Relaxed structures from a DFT study of the reaction N-Hf(NH2)2(NEtMe)* + NH3 → N-Hf(NH2)3* + HNEtMe (co-reactant's ligand exchange; following N-H* + Hf(NEtMe)4 → N-Hf(NEtMe)3* + HNEtMe and then N-Hf(NEtMe)3* + NH3 → N-Hf(NH2)(NEtMe)2* + HNEtMe and then N-Hf(NH2)(NEtMe)2* + NH3 → N-Hf(NH2)2(NEtMe)* + HNEtMe; the grafted Hf is bonded to one NH and one NH2 of the surface) on β-Si3N4(0001) with 6.0 NH2 and 6.0 NH per nm²

They can include metastable forms and reference structures, such as a clean host or a free molecule. Learned potentials proposed many of the starting structures, and made any amorphous part.

A slab (H50HfN72Si45), relaxed in r2SCAN+rVV10 with the first 60 atoms held:
168
Lattice="13.1581 0 0 -6.5791 11.3953 0 0 0 27.5" pbc="T T F"
H 10.907 0.976 6
H 6.859 1.361 6
H 1.971 1.461 6
H 4.328 4.775 6
H 0.28 5.159 6
H 8.55 5.26 6
H -2.251 8.573 6
H 6.859 8.958 6
H 1.971 9.058 6
H 4.546 1.866 6.36
H -0.657 2.727 6.36
H 9.268 3.005 6.359
H -2.033 5.664 6.36
H 5.922 6.525 6.36
H 2.69 6.803 6.359
H 4.546 9.463 6.36
H -0.657 10.323 6.36
H -3.89 10.602 6.359
N 8.772 0 7.197
Si 10.487 0.212 7.197
Si 7.731 1.378 7.197
Si 1.52 2.207 7.197
N -0.203 2.392 7.197
N 4.609 2.426 7.197
N 8.752 2.779 7.197
N 2.193 3.798 7.197
Si 3.908 4.011 7.197
Si 1.152 5.177 7.197
Si 8.099 6.006 7.197
N -1.97 6.225 7.197
N 6.376 6.19 7.197
N 2.173 6.577 7.197
N -4.386 7.597 7.197
Si -2.672 7.809 7.197
Si 7.731 8.975 7.197
Si 1.52 9.804 7.197
N -0.203 9.989 7.197
N 4.609 10.023 7.197
N -4.406 10.375 7.197
N 4.386 0 8.649
N 10.985 1.02 8.649
N 1.97 1.372 8.649
N 6.782 1.406 8.649
Si 5.059 1.591 8.649
Si -1.152 2.42 8.649
Si 9.251 3.586 8.649
N -2.193 3.798 8.649
N 4.406 4.818 8.649
N 0.203 5.205 8.649
N 8.549 5.171 8.649
Si -1.52 5.39 8.649
Si 5.427 6.218 8.649
Si 2.672 7.384 8.649
N 4.386 7.597 8.649
N -2.173 8.617 8.649
N 1.97 8.969 8.649
N 6.782 9.003 8.649
Si 5.059 9.188 8.649
Si -1.152 10.017 8.649
Si -3.908 11.183 8.649
N 8.77 0.001 10.146
Si 10.487 0.199 10.09
Si 7.735 1.393 10.105
Si 1.505 2.208 10.103
N -0.221 2.393 10.097
N 4.617 2.412 10.093
N 8.759 2.794 10.101
N 2.19 3.799 10.129
Si 3.911 3.997 10.101
Si 1.157 5.191 10.105
Si 8.086 6.008 10.103
N -1.964 6.211 10.094
N 6.36 6.187 10.095
N 2.174 6.597 10.099
N -4.385 7.598 10.127
Si -2.665 7.798 10.102
Si 7.741 8.987 10.1
Si 1.505 9.802 10.11
N -0.219 9.986 10.095
N 4.617 10.012 10.087
N -4.399 10.391 10.095
N 10.976 1.016 11.539
Si 5.078 9.166 11.533
N 1.944 1.376 11.558
N 6.795 1.412 11.555
Si 5.07 1.583 11.555
Si -1.165 2.419 11.556
Si 9.238 3.607 11.564
N 4.4 4.803 11.552
N 0.21 5.218 11.557
N 8.535 5.184 11.559
Si -1.508 5.39 11.558
Si 5.412 6.199 11.554
Si 2.66 7.407 11.564
N 4.383 7.588 11.642
N -2.172 8.6 11.557
N 1.964 8.989 11.567
N 6.795 9.01 11.55
Si -1.159 10 11.56
Si -3.915 11.198 11.56
N 10.958 3.802 11.659
N -2.194 11.39 11.655
N -0.174 2.405 12.945
N 4.519 2.457 12.915
N 8.713 2.736 12.942
N 6.417 6.205 12.936
N -2.018 6.257 12.939
N 2.149 6.547 12.949
N -0.146 9.995 12.938
N 4.556 10.036 12.896
N -4.417 10.322 12.941
Si 10.491 0.208 12.971
Si 7.681 1.378 13.049
Si 1.525 2.214 13.02
Si 3.875 4.036 13.014
Si 1.129 5.177 13.029
Si 8.111 6.01 13.024
Si -2.684 7.828 13.023
Si 7.713 8.957 13.022
Si 1.544 9.772 13.071
N 2.171 3.808 13.181
N -4.389 7.599 13.185
N 8.776 0.031 13.281
H 4.084 1.823 13.585
H -0.516 3.061 13.646
H -2.404 5.621 13.634
H 6.07 6.874 13.623
H 4.121 9.415 13.58
H -3.658 10.272 13.621
H -0.511 10.643 13.634
H 2.876 6.539 13.662
H 9.28 2.902 13.767
N 6.617 1.3 14.377
N 2.094 1.385 14.425
N 4.323 4.926 14.424
N 0.127 5.093 14.437
N 8.659 5.191 14.448
N -2.245 8.731 14.428
N 6.708 8.867 14.419
N 11.058 0.748 14.526
H 5.867 1.967 14.454
N 2.16 9.223 14.545
H 1.812 0.425 14.559
H 12.069 0.714 14.604
H 5.303 5.118 14.568
H -0.501 5.869 14.594
H -1.266 8.925 14.586
H 5.971 9.535 14.58
H 8.242 4.306 14.697
H 10.719 1.637 14.885
H 2.018 8.271 14.854
H 6.789 0.771 15.224
H 2.052 1.913 15.285
H 3.876 4.621 15.277
H 0.639 4.871 15.281
H 8.723 5.788 15.261
H -2.71 8.454 15.281
H 7.148 8.57 15.276
Hf 2.619 10.959 15.753
N 8.984 1.647 16.173
H 8.132 2.189 16.181
H 0.351 9.752 16.765
N 0.896 10.603 16.815
H 9.599 2.028 16.886
H 5.096 10.468 16.872
N 4.103 10.33 16.998
H 0.552 11.172 17.577
H 3.956 9.799 17.845

A slab (H50HfN72Si45), relaxed in r2SCAN+rVV10 with the first 60 atoms held:
168
Lattice="13.1581 0 0 -6.5791 11.3953 0 0 0 27.5" pbc="T T F"
H 10.907 0.976 6
H 6.859 1.361 6
H 1.971 1.461 6
H 4.328 4.775 6
H 0.28 5.159 6
H 8.55 5.26 6
H -2.251 8.573 6
H 6.859 8.958 6
H 1.971 9.058 6
H 4.546 1.866 6.36
H -0.657 2.727 6.36
H 9.268 3.005 6.359
H -2.033 5.664 6.36
H 5.922 6.525 6.36
H 2.69 6.803 6.359
H 4.546 9.463 6.36
H -0.657 10.323 6.36
H -3.89 10.602 6.359
N 8.772 0 7.197
Si 10.487 0.212 7.197
Si 7.731 1.378 7.197
Si 1.52 2.207 7.197
N -0.203 2.392 7.197
N 4.609 2.426 7.197
N 8.752 2.779 7.197
N 2.193 3.798 7.197
Si 3.908 4.011 7.197
Si 1.152 5.177 7.197
Si 8.099 6.006 7.197
N -1.97 6.225 7.197
N 6.376 6.19 7.197
N 2.173 6.577 7.197
N -4.386 7.597 7.197
Si -2.672 7.809 7.197
Si 7.731 8.975 7.197
Si 1.52 9.804 7.197
N -0.203 9.989 7.197
N 4.609 10.023 7.197
N -4.406 10.375 7.197
N 4.386 0 8.649
N 10.985 1.02 8.649
N 1.97 1.372 8.649
N 6.782 1.406 8.649
Si 5.059 1.591 8.649
Si -1.152 2.42 8.649
Si 9.251 3.586 8.649
N -2.193 3.798 8.649
N 4.406 4.818 8.649
N 0.203 5.205 8.649
N 8.549 5.171 8.649
Si -1.52 5.39 8.649
Si 5.427 6.218 8.649
Si 2.672 7.384 8.649
N 4.386 7.597 8.649
N -2.173 8.617 8.649
N 1.97 8.969 8.649
N 6.782 9.003 8.649
Si 5.059 9.188 8.649
Si -1.152 10.017 8.649
Si -3.908 11.183 8.649
Si 10.486 0.198 10.085
Si 7.734 1.389 10.106
Si 1.507 2.207 10.103
N -0.219 2.394 10.095
N 4.62 2.412 10.095
N 8.759 2.791 10.099
N 2.192 3.798 10.128
Si 3.913 3.997 10.102
Si 1.159 5.19 10.104
Si 8.084 6.008 10.103
N -1.964 6.213 10.094
N 6.359 6.188 10.096
N 2.177 6.595 10.099
N -4.386 7.597 10.126
Si -2.666 7.799 10.102
Si 7.74 8.987 10.102
Si 1.502 9.801 10.109
N -0.221 9.986 10.097
N 4.619 10.013 10.09
N -4.399 10.39 10.096
N 2.191 11.394 10.142
N 10.972 1.023 11.528
Si 5.08 9.175 11.542
N 1.944 1.374 11.558
N 6.798 1.403 11.558
Si 5.074 1.583 11.559
Si -1.163 2.422 11.552
Si 9.243 3.606 11.556
N 4.398 4.806 11.553
N 0.212 5.214 11.555
N 8.536 5.183 11.558
Si -1.505 5.392 11.555
Si 5.409 6.203 11.556
Si 2.659 7.407 11.565
N -2.174 8.599 11.558
N 1.959 8.986 11.564
N 6.796 9.008 11.554
Si -1.162 10.002 11.563
Si -3.916 11.197 11.561
N -2.197 3.805 11.653
N 4.382 7.596 11.651
N -2.195 11.391 11.656
N -0.175 2.4 12.944
N 4.534 2.461 12.918
N 8.728 2.727 12.929
N 6.414 6.203 12.938
N -2.017 6.257 12.937
N 2.148 6.538 12.945
N -0.154 9.994 12.944
N 4.573 10.06 12.909
N -4.421 10.322 12.942
Si 10.474 0.221 12.952
Si 1.525 2.206 13.023
Si 3.876 4.033 13.016
Si 1.131 5.169 13.026
Si 8.108 6.009 13.021
Si -2.686 7.829 13.024
Si 7.71 8.957 13.03
Si 7.684 1.378 13.055
Si 1.535 9.759 13.071
N 2.172 3.801 13.181
N 8.768 7.595 13.184
N 8.769 0.013 13.27
H 4.139 1.827 13.611
H -0.51 3.068 13.638
H -2.378 5.618 13.641
H 6.072 6.876 13.624
H 4.161 9.43 13.598
H -3.669 10.286 13.629
H -0.515 10.635 13.649
H 2.869 6.542 13.664
H 9.185 3.036 13.776
N 2.088 1.381 14.431
N 6.679 1.353 14.418
N 4.317 4.926 14.428
N 0.126 5.085 14.434
N -2.252 8.725 14.433
N 6.721 8.852 14.437
N 10.974 0.825 14.517
H 5.964 2.05 14.536
N 8.629 5.171 14.454
N 2.145 9.169 14.529
H 1.788 0.429 14.581
H 5.297 5.121 14.571
H -0.487 5.871 14.6
H -1.276 8.92 14.603
H 11.972 0.737 14.677
H 10.701 1.772 14.749
H 8.096 4.361 14.742
H 6.025 9.542 14.683
H 1.929 8.224 14.816
H 8.75 5.788 15.246
H 6.87 0.797 15.251
H 2.062 1.92 15.285
H 3.877 4.608 15.28
H 0.636 4.848 15.275
H -2.736 8.468 15.28
H 7.194 8.518 15.265
Hf 2.72 10.885 15.729
H 4.312 8.812 16.524
H 0.286 9.917 16.576
N 9.306 1.344 16.728
N 4.19 9.806 16.662
N 0.861 10.744 16.659
H 10.084 1.982 16.843
H 8.548 1.708 17.291
H 4.656 10.075 17.518
H 0.607 11.222 17.514

A slab (H50HfN72Si45), relaxed in r2SCAN+rVV10 with the first 60 atoms held:
168
Lattice="13.1581 0 0 -6.5791 11.3953 0 0 0 27.5" pbc="T T F"
H 10.907 0.976 6
H 6.859 1.361 6
H 1.971 1.461 6
H 4.328 4.775 6
H 0.28 5.159 6
H 8.55 5.26 6
H -2.251 8.573 6
H 6.859 8.958 6
H 1.971 9.058 6
H 4.546 1.866 6.36
H -0.657 2.727 6.36
H 9.268 3.005 6.359
H -2.033 5.664 6.36
H 5.922 6.525 6.36
H 2.69 6.803 6.359
H 4.546 9.463 6.36
H -0.657 10.323 6.36
H -3.89 10.602 6.359
N 8.772 0 7.197
Si 10.487 0.212 7.197
Si 7.731 1.378 7.197
Si 1.52 2.207 7.197
N -0.203 2.392 7.197
N 4.609 2.426 7.197
N 8.752 2.779 7.197
N 2.193 3.798 7.197
Si 3.908 4.011 7.197
Si 1.152 5.177 7.197
Si 8.099 6.006 7.197
N -1.97 6.225 7.197
N 6.376 6.19 7.197
N 2.173 6.577 7.197
N -4.386 7.597 7.197
Si -2.672 7.809 7.197
Si 7.731 8.975 7.197
Si 1.52 9.804 7.197
N -0.203 9.989 7.197
N 4.609 10.023 7.197
N -4.406 10.375 7.197
N 4.386 0 8.649
N 10.985 1.02 8.649
N 1.97 1.372 8.649
N 6.782 1.406 8.649
Si 5.059 1.591 8.649
Si -1.152 2.42 8.649
Si 9.251 3.586 8.649
N -2.193 3.798 8.649
N 4.406 4.818 8.649
N 0.203 5.205 8.649
N 8.549 5.171 8.649
Si -1.52 5.39 8.649
Si 5.427 6.218 8.649
Si 2.672 7.384 8.649
N 4.386 7.597 8.649
N -2.173 8.617 8.649
N 1.97 8.969 8.649
N 6.782 9.003 8.649
Si 5.059 9.188 8.649
Si -1.152 10.017 8.649
Si -3.908 11.183 8.649
Si 10.487 0.199 10.091
Si 7.733 1.386 10.102
Si 1.506 2.207 10.104
N -0.22 2.392 10.097
N 4.614 2.412 10.092
N 8.761 2.788 10.098
N 2.191 3.798 10.129
Si 3.911 3.998 10.101
Si 1.16 5.191 10.103
Si 8.085 6.009 10.1
N -1.961 6.214 10.094
N 6.359 6.187 10.096
N 2.179 6.595 10.1
N -4.385 7.597 10.124
Si -2.665 7.8 10.102
Si 7.741 8.986 10.1
Si 1.503 9.801 10.11
N -0.221 9.987 10.098
N 4.62 10.013 10.092
N -4.401 10.39 10.096
N 2.191 11.393 10.133
N 10.976 1.018 11.54
N 6.788 1.405 11.549
Si 9.25 3.605 11.549
Si 5.084 9.179 11.544
N 1.94 1.374 11.561
Si 5.067 1.582 11.553
Si -1.164 2.416 11.556
N -2.19 3.806 11.648
N 4.399 4.803 11.554
N 0.216 5.217 11.557
N 8.543 5.182 11.553
Si -1.501 5.391 11.553
Si 5.409 6.203 11.555
Si 2.661 7.409 11.567
N -2.17 8.598 11.557
N 1.955 8.984 11.569
N 6.799 9.004 11.552
Si -1.162 10.003 11.564
Si -3.92 11.196 11.562
N 4.385 7.598 11.654
N -2.2 11.391 11.653
N 4.534 2.453 12.922
N 8.738 2.728 12.921
N 6.418 6.197 12.936
N -2.01 6.255 12.937
N 2.159 6.54 12.95
N -0.161 10.001 12.948
N 4.588 10.066 12.917
N -4.423 10.32 12.943
Si 10.459 0.217 12.968
Si 7.691 1.378 13.03
Si 1.521 2.205 13.026
N -0.181 2.398 12.956
Si 3.878 4.027 13.016
Si 1.137 5.172 13.026
Si 8.112 6.009 13.011
Si -2.679 7.826 13.023
Si 7.713 8.951 13.027
Si 1.532 9.787 13.065
N 8.761 0.018 13.202
N 2.172 3.799 13.182
N -4.381 7.59 13.174
H 4.126 1.819 13.608
H -0.511 3.078 13.64
H -2.348 5.615 13.65
H 6.087 6.886 13.613
H 4.211 9.425 13.613
H -3.669 10.281 13.629
H -0.504 10.662 13.646
H 2.897 6.515 13.652
H 9.126 3.115 13.771
N 6.691 1.337 14.415
N 2.087 1.378 14.432
N 4.316 4.925 14.424
N 0.135 5.097 14.439
N -2.251 8.719 14.434
N 6.742 8.81 14.435
H 5.98 2.049 14.483
N 8.611 5.161 14.455
N 2.122 9.181 14.536
H 1.792 0.423 14.576
N 10.921 0.816 14.559
H 5.291 5.149 14.56
H -0.464 5.895 14.604
H -1.28 8.934 14.604
H 11.929 0.841 14.677
H 6.014 9.442 14.74
H 10.58 1.749 14.765
H 7.993 4.416 14.755
H 1.97 8.208 14.765
H 8.759 5.791 15.233
H 7.204 8.4 15.233
H 7.234 1.242 15.279
H 2.064 1.913 15.288
H 3.88 4.619 15.282
H 0.655 4.869 15.276
H -2.737 8.467 15.282
Hf 2.908 10.61 15.9
H 9.183 1.985 16.484
N 4.794 10.11 16.545
N 8.771 1.066 16.583
H 5.597 10.724 16.577
H 4.952 9.343 17.184
H 1.222 8.963 17.287
H 8.151 1.096 17.382
N 1.985 9.611 17.421
H 2.139 9.731 18.412

A slab (H50HfN72Si45), relaxed in r2SCAN+rVV10 with the first 60 atoms held:
168
Lattice="13.1581 0 0 -6.5791 11.3953 0 0 0 27.5" pbc="T T F"
H 10.907 0.976 6
H 6.859 1.361 6
H 1.971 1.461 6
H 4.328 4.775 6
H 0.28 5.159 6
H 8.55 5.26 6
H -2.251 8.573 6
H 6.859 8.958 6
H 1.971 9.058 6
H 4.546 1.866 6.36
H -0.657 2.727 6.36
H 9.268 3.005 6.359
H -2.033 5.664 6.36
H 5.922 6.525 6.36
H 2.69 6.803 6.359
H 4.546 9.463 6.36
H -0.657 10.323 6.36
H -3.89 10.602 6.359
N 8.772 0 7.197
Si 10.487 0.212 7.197
Si 7.731 1.378 7.197
Si 1.52 2.207 7.197
N -0.203 2.392 7.197
N 4.609 2.426 7.197
N 8.752 2.779 7.197
N 2.193 3.798 7.197
Si 3.908 4.011 7.197
Si 1.152 5.177 7.197
Si 8.099 6.006 7.197
N -1.97 6.225 7.197
N 6.376 6.19 7.197
N 2.173 6.577 7.197
N -4.386 7.597 7.197
Si -2.672 7.809 7.197
Si 7.731 8.975 7.197
Si 1.52 9.804 7.197
N -0.203 9.989 7.197
N 4.609 10.023 7.197
N -4.406 10.375 7.197
N 4.386 0 8.649
N 10.985 1.02 8.649
N 1.97 1.372 8.649
N 6.782 1.406 8.649
Si 5.059 1.591 8.649
Si -1.152 2.42 8.649
Si 9.251 3.586 8.649
N -2.193 3.798 8.649
N 4.406 4.818 8.649
N 0.203 5.205 8.649
N 8.549 5.171 8.649
Si -1.52 5.39 8.649
Si 5.427 6.218 8.649
Si 2.672 7.384 8.649
N 4.386 7.597 8.649
N -2.173 8.617 8.649
N 1.97 8.969 8.649
N 6.782 9.003 8.649
Si 5.059 9.188 8.649
Si -1.152 10.017 8.649
Si -3.908 11.183 8.649
N 8.773 0 10.136
Si 10.493 0.201 10.104
Si 7.738 1.39 10.104
Si 1.505 2.208 10.102
N -0.22 2.391 10.095
N 4.619 2.414 10.095
N 8.761 2.791 10.095
N 2.193 3.799 10.132
Si 3.914 3.998 10.102
Si 1.159 5.19 10.102
Si 8.085 6.005 10.103
N -1.962 6.211 10.095
N 6.361 6.19 10.095
N 2.181 6.591 10.095
N -4.386 7.596 10.131
Si -2.665 7.797 10.101
Si 7.739 8.986 10.1
Si 1.506 9.804 10.106
N -0.219 9.989 10.092
N 4.618 10.01 10.095
N -4.4 10.389 10.094
Si -1.167 10.009 11.549
N 4.383 0.004 11.642
N 10.992 1 11.563
N 1.948 1.377 11.557
N 6.799 1.42 11.558
Si 5.08 1.588 11.557
Si -1.164 2.41 11.556
Si 9.244 3.597 11.559
N 10.963 3.798 11.649
N 4.411 4.802 11.555
N 0.216 5.221 11.557
N 8.53 5.172 11.558
Si -1.505 5.385 11.556
Si 5.416 6.206 11.555
Si 2.666 7.403 11.556
N 4.386 7.595 11.649
N -2.169 8.601 11.554
N 1.947 8.973 11.563
N 6.795 9.014 11.555
Si 5.075 9.181 11.553
Si -3.912 11.202 11.554
N -0.155 2.437 12.935
N 4.557 2.455 12.933
N 8.754 2.716 12.94
N -2.018 6.25 12.937
N 6.424 6.221 12.936
N 2.184 6.517 12.938
N -0.166 10.03 12.926
N 4.56 10.043 12.934
N -4.401 10.322 12.936
Si 10.477 0.224 13.027
Si 7.717 1.356 13.034
Si 1.539 2.212 13.019
Si 3.897 4.026 13.017
Si 1.144 5.161 13.02
Si 8.118 6.006 13.02
Si -2.678 7.825 13.018
Si 7.73 8.959 13.013
Si 1.522 9.799 13.037
N 2.194 3.801 13.186
N -4.383 7.596 13.184
N 2.196 11.387 13.209
H 4.152 1.821 13.621
H 9.501 2.685 13.633
H -0.486 3.128 13.609
H -2.432 5.618 13.621
H 2.95 6.452 13.609
H 6.078 6.887 13.625
H 4.215 9.407 13.647
H -3.645 10.279 13.618
H -0.511 10.703 13.609
N 10.964 1.111 14.431
N 6.706 1.288 14.418
N 2.092 1.376 14.428
H 11.944 1.368 14.439
N 4.341 4.932 14.425
N 0.144 5.101 14.428
N 8.673 5.173 14.428
H 1.699 7.967 14.382
N -2.231 8.724 14.426
N 6.738 8.908 14.436
N 1.931 8.957 14.479
H 1.778 0.425 14.558
H 6.03 2.019 14.577
H 8.355 4.224 14.565
H 5.325 5.114 14.562
H -0.521 5.851 14.551
H -1.25 8.929 14.55
H 6.118 9.695 14.579
H 10.72 0.668 15.308
H 7.102 0.913 15.271
H 2.019 1.91 15.283
H 3.905 4.611 15.278
H 0.648 4.916 15.285
H 8.617 5.709 15.283
H -2.651 8.389 15.283
H 7.282 8.734 15.272
H 4.93 8.585 16.07
H 8.897 0.999 16.236
Hf 2.409 9.608 16.341
N 4.385 9.249 16.607
N 8.631 0.183 16.774
H 5.012 9.77 17.206
H 8.257 0.5 17.659
H 0.429 8.319 17.716
N 1.426 8.492 17.721
H 1.839 7.955 18.469
